Relaxed structures: Pbcn W2C(010) on P-1 Ca2V2O7(100)

2 cells of W2C(010) on 1 of Ca2V2O7(100), with [101] along [010]; the film is strained by +1.0% and −2.2% in the plane and +0.5% along its normal. The learned potential PET-MAD placed the film on the substrate, for up to three pairs of terminations. DFT then relaxed up to 6 Å on each side of the interface, with the rest of the substrate held and the rest of the film rigid, and the same atoms of each slab alone.

The interface (16 C, 16 Ca, 56 O, 16 V and 32 W atoms), relaxed in r2SCAN+rVV10:
136
Lattice="6.9153 0 0 0.4812 6.9786 0 0 0 50.4" pbc="T T F"
O 3.115 6.958 7.69
O 1.125 4.556 8.271
O 3.896 2.444 8.38
O 6.563 6.928 8.501
V 2.854 1.15 8.821
Ca 3.404 4.818 8.762
Ca 6.195 2.265 8.85
V 7.047 5.513 9.224
O 1.402 1.728 9.472
O 5.666 4.49 9.596
O 3.518 0.086 10.163
O 1.081 5.937 10.681
O 3.14 4.281 10.955
O 5.636 1.743 11.141
V 4.377 0.66 11.574
Ca 0.959 1.126 11.785
O 0.653 3.53 11.836
Ca 5.218 4.008 11.942
V 1.84 4.676 11.948
O 5.474 6.328 12.43
O 3.27 1.517 12.495
O 1.59 6.157 13.09
O 2.763 4.128 13.516
O 0.611 1.787 14.139
O 5.825 3.978 14.232
V 2.43 5.574 14.641
Ca 2.925 2.143 14.746
Ca 5.954 6.308 14.694
O 3.626 6.713 14.807
V 6.431 2.647 15.106
O 5.12 1.58 15.483
O 1.097 5.858 15.626
O 3.218 4.276 15.979
O 0.329 3.132 16.567
O 2.45 1.55 16.919
O 5.343 5.828 17.063
V 4.032 4.761 17.439
O 6.836 0.695 17.738
Ca 0.622 5.265 17.8
Ca 4.508 1.099 17.852
V 1.116 1.834 17.904
O 4.637 3.43 18.314
O 2.936 5.62 18.407
O 0.784 3.28 19.03
O 1.957 1.25 19.455
O 7.202 5.889 20.078
O 5.02 1.101 20.171
V 1.625 2.696 20.581
Ca 5.148 3.431 20.634
O 2.821 3.836 20.747
Ca 2.6 6.244 20.685
V 6.106 6.748 21.046
O 4.795 5.681 21.422
O 0.292 2.981 21.566
O 2.412 1.399 21.918
O 6.439 0.255 22.506
O 2.125 5.651 22.859
O 4.537 2.951 23.002
V 3.226 1.884 23.379
Ca 6.732 2.388 23.739
O 6.511 4.796 23.678
Ca 4.184 5.201 23.791
V 0.792 5.936 23.844
O 3.831 0.552 24.253
O 2.131 2.743 24.346
O 6.894 0.403 24.969
O 1.633 5.352 25.395
O 6.385 2.994 25.982
O 4.656 5.187 26.072
Ca 4.403 0.52 26.48
V 1.345 6.82 26.503
O 2.078 0.943 26.655
Ca 1.721 3.357 26.67
V 5.268 3.844 26.943
O 3.964 2.743 27.36
O 6.465 0.278 27.471
O 2.081 5.527 27.917
O 6.043 4.345 28.34
O 1.242 2.704 28.894
O 4.34 6.861 28.893
V 2.963 5.933 29.38
Ca 6.59 6.24 29.38
Ca 3.369 2.134 29.508
O 1.531 0.339 29.983
V 0.486 3.133 30.337
O 3.678 4.462 30.305
O 1.124 4.861 30.378
O 5.559 2.532 30.493
C 1.851 2.618 31.714
C 5.573 6.188 31.745
W 1.286 0.664 31.893
W 5.081 4.211 31.869
W 2.344 4.666 31.948
W 5.62 1.154 32.001
W 3.195 2.384 33.343
C 5.27 2.738 33.341
W 0.448 2.98 33.399
W 6.921 5.873 33.434
C 2.049 6.163 33.362
W 4.128 6.484 33.367
W 5.068 4.181 34.85
W 1.39 0.625 34.929
C 3.443 0.951 34.885
W 5.503 1.245 34.862
C 7.139 4.415 34.909
W 2.281 4.698 34.883
W 3.26 2.394 36.384
W 0.392 2.978 36.395
C 3.685 4.434 36.45
W 6.954 5.888 36.392
W 4.094 6.475 36.389
C 6.886 0.945 36.451
W 1.431 0.628 37.944
W 5.446 1.262 37.943
C 1.83 2.69 37.904
W 5.129 4.117 37.944
W 2.229 4.751 37.943
C 5.528 6.179 37.904
W 3.224 2.416 39.46
C 5.286 2.691 39.473
W 0.434 2.966 39.455
W 6.922 5.906 39.46
C 2.069 6.181 39.473
W 4.132 6.455 39.455
W 1.388 0.677 40.981
C 3.439 0.943 40.993
W 5.489 1.214 40.977
W 5.087 4.166 40.981
C 7.137 4.432 40.993
W 2.272 4.703 40.977
W 3.153 2.553 42.337
W 0.505 2.826 42.336
W 6.851 6.042 42.337
W 4.203 6.316 42.336
C 6.892 0.946 42.642
C 3.675 4.436 42.642

The strained slab of Pbcn W2C(010) alone (16 C and 32 W atoms), relaxed in r2SCAN+rVV10:
48
Lattice="6.9153 0 0 0.4812 6.9786 0 0 0 24" pbc="T T F"
C 1.82 2.661 6.538
C 5.519 6.15 6.538
W 1.257 0.788 6.815
W 5.602 1.044 6.815
W 4.955 4.277 6.815
W 2.385 4.533 6.815
C 5.279 2.661 8.129
C 2.062 6.15 8.129
W 3.227 2.395 8.229
W 0.416 2.926 8.23
W 6.925 5.884 8.229
W 4.114 6.415 8.23
W 1.374 0.623 9.708
C 3.43 0.916 9.701
W 5.486 1.209 9.708
W 5.072 4.112 9.708
C 7.128 4.406 9.701
W 2.269 4.699 9.708
W 3.262 2.362 11.221
W 0.38 2.959 11.221
W 6.96 5.852 11.221
W 4.078 6.448 11.221
C 6.888 0.916 11.262
C 3.671 4.405 11.262
C 1.821 2.661 12.726
C 5.52 6.15 12.726
W 1.422 0.599 12.767
W 5.437 1.233 12.765
W 5.121 4.088 12.767
W 2.22 4.722 12.765
W 3.216 2.387 14.282
C 5.277 2.662 14.296
W 0.426 2.937 14.277
W 6.914 5.876 14.282
C 2.06 6.151 14.296
W 4.124 6.426 14.277
W 1.38 0.648 15.803
C 3.43 0.914 15.816
W 5.48 1.185 15.799
W 5.078 4.137 15.803
C 7.128 4.403 15.816
W 2.263 4.674 15.799
W 3.145 2.524 17.16
W 0.496 2.797 17.158
W 6.843 6.013 17.16
W 4.194 6.287 17.158
C 6.883 0.917 17.465
C 3.666 4.406 17.465

The interface (16 C, 16 Ca, 56 O, 16 V and 32 W atoms), relaxed in r2SCAN+rVV10:
136
Lattice="6.9153 0 0 0.4812 6.9786 0 0 0 50.4" pbc="T T F"
O 3.115 6.958 7.592
O 1.125 4.556 8.173
O 3.896 2.444 8.282
O 6.563 6.928 8.402
V 2.854 1.15 8.722
Ca 3.404 4.818 8.664
Ca 6.195 2.265 8.752
V 7.047 5.513 9.125
O 1.402 1.728 9.373
O 5.666 4.49 9.497
O 3.518 0.086 10.064
O 1.081 5.937 10.582
O 3.14 4.281 10.856
O 5.636 1.743 11.042
V 4.377 0.66 11.476
Ca 0.959 1.126 11.686
O 0.653 3.53 11.737
Ca 5.218 4.008 11.843
V 1.84 4.676 11.849
O 5.474 6.328 12.332
O 3.27 1.517 12.396
O 1.59 6.157 12.992
O 2.763 4.128 13.417
O 0.611 1.787 14.04
O 5.825 3.978 14.133
V 2.43 5.574 14.542
Ca 2.925 2.143 14.647
Ca 5.954 6.308 14.595
O 3.626 6.713 14.708
V 6.431 2.647 15.007
O 5.12 1.58 15.384
O 1.097 5.858 15.528
O 3.218 4.276 15.88
O 0.329 3.132 16.468
O 2.45 1.55 16.821
O 5.343 5.828 16.964
V 4.032 4.761 17.341
O 6.836 0.695 17.64
Ca 0.622 5.265 17.701
Ca 4.508 1.099 17.753
V 1.116 1.834 17.806
O 4.637 3.43 18.215
O 2.936 5.62 18.308
O 0.784 3.28 18.931
O 1.957 1.25 19.357
O 7.202 5.889 19.98
O 5.02 1.101 20.073
V 1.625 2.696 20.482
Ca 5.148 3.431 20.535
O 2.821 3.836 20.648
Ca 2.6 6.244 20.587
V 6.106 6.748 20.947
O 4.795 5.681 21.323
O 0.292 2.981 21.467
O 2.412 1.399 21.82
O 6.439 0.255 22.407
O 2.125 5.651 22.76
O 4.537 2.951 22.904
V 3.226 1.884 23.28
Ca 6.732 2.388 23.64
O 6.511 4.796 23.579
Ca 4.184 5.201 23.692
V 0.792 5.936 23.745
O 3.831 0.552 24.154
O 2.131 2.743 24.247
O 6.894 0.403 24.87
O 1.633 5.352 25.296
O 5.849 2.731 25.659
O 4.64 5.282 25.959
Ca 4.464 0.695 26.354
V 1.337 6.857 26.376
O 2.063 1.001 26.585
V 5.245 3.886 26.724
Ca 1.689 3.401 26.834
O 6.493 0.24 27.412
O 3.968 2.985 27.522
O 6.559 4.314 27.694
O 2.087 5.586 27.863
O 4.462 6.878 28.774
V 3.041 6.034 29.218
O 1.572 2.766 29.269
Ca 6.662 5.985 29.289
Ca 3.931 2.3 29.673
O 1.547 0.074 30.173
O 6.109 1.235 30.215
O 5.78 3.841 30.215
O 3.315 4.638 30.231
V 0.329 2.689 30.405
C 3.882 0.708 31.934
C 0.78 4.17 31.9
W 2.751 4.431 32.145
W 1.922 0.532 32.15
W 5.849 0.961 32.164
W 5.653 4.004 32.212
W 0.436 5.706 33.431
W 3.681 2.243 33.502
C 5.767 2.466 33.537
W 0.941 2.703 33.47
C 2.529 5.955 33.463
W 4.619 6.212 33.509
W 1.906 0.39 35.067
W 5.925 1.047 35.1
C 2.3 2.471 35.067
W 5.619 3.889 35.122
W 2.704 4.551 35.074
C 6.015 5.957 35.066
C 4.15 4.213 36.547
C 0.466 0.717 36.55
W 3.73 2.156 36.593
W 0.884 2.772 36.6
W 0.516 5.648 36.593
W 4.573 6.266 36.588
W 1.845 0.452 38.119
C 3.915 0.72 38.131
W 5.987 0.99 38.116
W 5.543 3.941 38.119
C 0.698 4.209 38.131
W 2.77 4.479 38.116
W 3.686 2.187 39.614
C 5.766 2.464 39.608
W 0.929 2.741 39.61
W 0.469 5.677 39.614
C 2.549 5.953 39.608
W 4.628 6.231 39.61
W 1.953 0.383 41.197
W 5.883 1.058 41.197
C 2.305 2.467 41.209
W 5.651 3.872 41.197
W 2.666 4.547 41.197
C 6.003 5.956 41.209
W 3.907 2.227 42.441
W 0.708 2.709 42.444
W 0.69 5.716 42.441
W 4.406 6.198 42.444
C 0.458 0.723 42.805
C 4.156 4.212 42.805

The strained slab of Pbcn W2C(010) alone (16 C and 32 W atoms), relaxed in r2SCAN+rVV10:
48
Lattice="6.9153 0 0 0.4812 6.9786 0 0 0 24" pbc="T T F"
C 3.917 0.73 6.56
C 0.7 4.219 6.56
W 1.926 0.603 6.919
W 5.907 0.857 6.918
W 5.624 4.092 6.919
W 2.69 4.346 6.918
W 3.689 2.248 8.125
C 5.766 2.474 8.121
W 0.928 2.7 8.126
W 0.472 5.737 8.125
C 2.549 5.963 8.121
W 4.626 6.19 8.126
W 1.904 0.39 9.721
W 5.929 1.069 9.721
C 2.308 2.474 9.703
W 5.602 3.879 9.721
W 2.712 4.558 9.721
C 6.006 5.963 9.703
C 0.459 0.729 11.188
W 3.728 2.162 11.242
W 0.888 2.786 11.242
C 4.157 4.218 11.188
W 0.511 5.652 11.242
W 4.586 6.275 11.242
W 1.845 0.461 12.762
C 3.915 0.729 12.773
W 5.987 0.999 12.759
W 5.543 3.951 12.762
C 0.698 4.218 12.773
W 2.77 4.489 12.759
W 3.686 2.197 14.256
C 5.766 2.473 14.25
W 0.93 2.751 14.252
W 0.469 5.686 14.256
C 2.549 5.963 14.25
W 4.628 6.24 14.252
W 1.953 0.392 15.839
W 5.883 1.068 15.839
W 5.651 3.882 15.839
W 2.666 4.557 15.839
C 2.305 2.477 15.852
C 6.003 5.966 15.852
W 3.907 2.237 17.083
W 0.708 2.719 17.086
W 0.69 5.726 17.083
W 4.406 6.208 17.086
C 0.458 0.732 17.447
C 4.156 4.222 17.447
